Relaxed structures: AlAs0.25Sb0.75/Hg0.4375Cd0.5625S0.6875Te0.3125 on InAs(110)

Each layer is strained to the substrate's lattice, and an alloy is one quasirandom cell.

Bulk Hg0.4375Cd0.5625S0.6875Te0.3125, strained in its (110) plane (9 Cd, 7 Hg, 11 S and 5 Te atoms), relaxed in r2SCAN+rVV10:
32
Lattice="8.6069 0 0 0 12.172 0 0 0 8.5995" pbc="T T T"
S 2.15 4.748 1.147
S 6.459 4.692 1.111
Cd 4.32 6.113 1.09
Hg 8.591 6.129 1.065
S 2.126 10.492 1.102
S 6.494 10.496 1.133
Cd 4.322 11.799 1.112
Hg 8.595 12.017 1.125
Cd 1.942 3.063 3.028
Cd 6.465 8.901 3.092
Te 4.255 1.508 3.181
S 8.557 1.518 3.151
S 0.025 7.609 3.186
S 4.288 7.607 3.175
Cd 2.15 9.031 3.214
Hg 6.501 3.164 3.257
Cd 0.181 0.001 5.187
Te 2.196 4.659 5.335
S 6.488 4.755 5.328
Te 6.475 10.572 5.319
Cd 4.457 6.312 5.378
Hg 8.581 6.295 5.416
S 2.086 10.462 5.362
Cd 4.083 12.015 5.401
Te 0.013 1.539 7.529
Hg 6.474 3.36 7.477
Te 4.372 1.485 7.617
S 0 7.641 7.593
S 4.273 7.606 7.586
Cd 2.132 9.067 7.552
Hg 6.438 9.05 7.621
Hg 2.22 3.221 7.723

A superlattice of the two layers (32 Al, 8 As, 18 Cd, 14 Hg, 22 S, 24 Sb and 10 Te atoms), relaxed in r2SCAN:
128
Lattice="8.6069 0 0 0 12.172 0 0 0 34.2024" pbc="T T T"
Al 4.19 6.24 0.984
Al 0.108 6.259 0.978
Al 4.164 0.012 1.119
Sb 6.469 4.819 1.146
Al 0.129 0.103 1.203
As 2.125 10.798 1.175
As 2.133 4.86 1.253
Sb 6.466 10.861 1.262
Al 2.061 3.243 3.148
Sb 0.064 7.839 3.141
Sb 4.238 7.839 3.135
As 0.074 1.688 3.152
Sb 4.261 1.704 3.151
Al 6.576 3.086 3.178
Al 6.455 9.261 3.316
Al 2.149 9.496 3.279
Al 0.125 0.227 5.222
Al 4.177 0.144 5.311
Sb 6.475 4.712 5.309
Al 0.023 6.284 5.283
Al 4.285 6.261 5.266
Sb 2.139 4.714 5.363
As 2.131 10.894 5.357
Sb 6.473 10.903 5.386
Sb 0.055 7.827 7.441
Sb 4.251 7.822 7.444
Sb 0.054 1.691 7.467
Sb 4.251 1.691 7.47
Al 6.46 3.179 7.486
Al 6.469 9.311 7.52
Al 2.136 9.501 7.474
Al 2.149 3.308 7.607
Al 4.192 0.086 9.573
As 2.133 4.737 9.634
Sb 6.474 4.736 9.641
Al 0.121 6.209 9.555
Al 4.182 6.188 9.581
As 2.129 10.863 9.615
Al 0.11 0.182 9.663
Sb 6.476 10.873 9.651
Al 2.063 3.222 11.632
As 0.072 1.683 11.659
Sb 4.261 1.699 11.656
Al 6.574 3.075 11.744
Sb 0.065 7.826 11.663
Sb 4.242 7.827 11.673
Al 6.457 9.276 11.749
Al 2.154 9.492 11.733
Al 0.118 0.204 13.681
Al 4.186 0.156 13.796
Al 0.011 6.248 13.78
Al 4.298 6.266 13.802
As 2.141 10.883 13.845
Sb 2.151 4.702 13.861
Sb 6.463 4.696 13.895
Sb 6.466 10.897 13.862
Sb 0.008 7.878 15.836
Sb 0.013 1.75 15.851
Al 2.171 9.401 15.938
Sb 4.299 1.645 15.973
Sb 4.286 7.789 15.964
Al 6.431 9.335 16.029
Al 2.192 3.221 16.09
Al 6.425 3.223 16.144
Hg 8.569 6.103 17.861
Cd 4.314 11.854 17.911
Hg 8.596 12.143 17.867
S 2.131 4.461 17.99
Cd 4.311 5.926 18.05
S 2.133 10.435 17.99
S 6.484 10.438 18.01
S 6.467 4.42 18.087
Cd 6.462 8.716 19.936
Cd 1.952 2.86 19.987
S 0.017 7.401 20.142
Cd 2.145 8.828 20.092
Te 4.256 1.297 20.193
S 8.581 1.301 20.165
S 4.291 7.401 20.162
Hg 6.536 2.887 20.366
Te 6.475 10.326 22.226
Cd 0.181 11.925 22.182
Te 2.182 4.48 22.271
S 6.498 4.58 22.315
S 2.093 10.22 22.29
Cd 4.452 6.121 22.376
Hg 8.59 6.157 22.405
Cd 4.088 11.769 22.39
Hg 6.479 3.137 24.439
Te 0.002 1.302 24.517
Cd 2.131 8.863 24.521
Te 4.367 1.268 24.59
Hg 2.204 2.995 24.637
S 0 7.438 24.602
S 4.269 7.402 24.586
Hg 6.435 8.849 24.565
S 2.145 4.496 26.698
S 6.451 4.478 26.666
Cd 4.299 5.89 26.688
Hg 8.595 5.902 26.681
S 2.12 10.284 26.68
S 6.482 10.297 26.68
Cd 4.307 11.608 26.716
Hg 8.589 11.821 26.762
Cd 1.964 2.839 28.614
Cd 6.452 8.679 28.614
Te 4.267 1.264 28.823
S 8.571 1.289 28.791
Hg 6.507 2.938 28.795
S 0.019 7.399 28.78
S 4.277 7.388 28.77
Cd 2.144 8.817 28.792
Cd 0.15 11.897 30.821
Te 2.2 4.436 30.926
S 6.473 4.545 30.851
Te 6.491 10.239 30.923
Hg 8.577 6.032 30.997
Cd 4.445 6.094 30.987
S 2.087 10.218 30.967
Cd 4.127 11.707 31.026
Te 0.035 1.386 33.112
Te 4.284 1.388 33.116
Hg 6.481 3.277 33.129
S 0.065 7.453 33.249
S 4.241 7.45 33.244
Cd 2.123 9.077 33.312
Hg 2.152 3.231 33.49
Hg 6.493 9.045 33.476
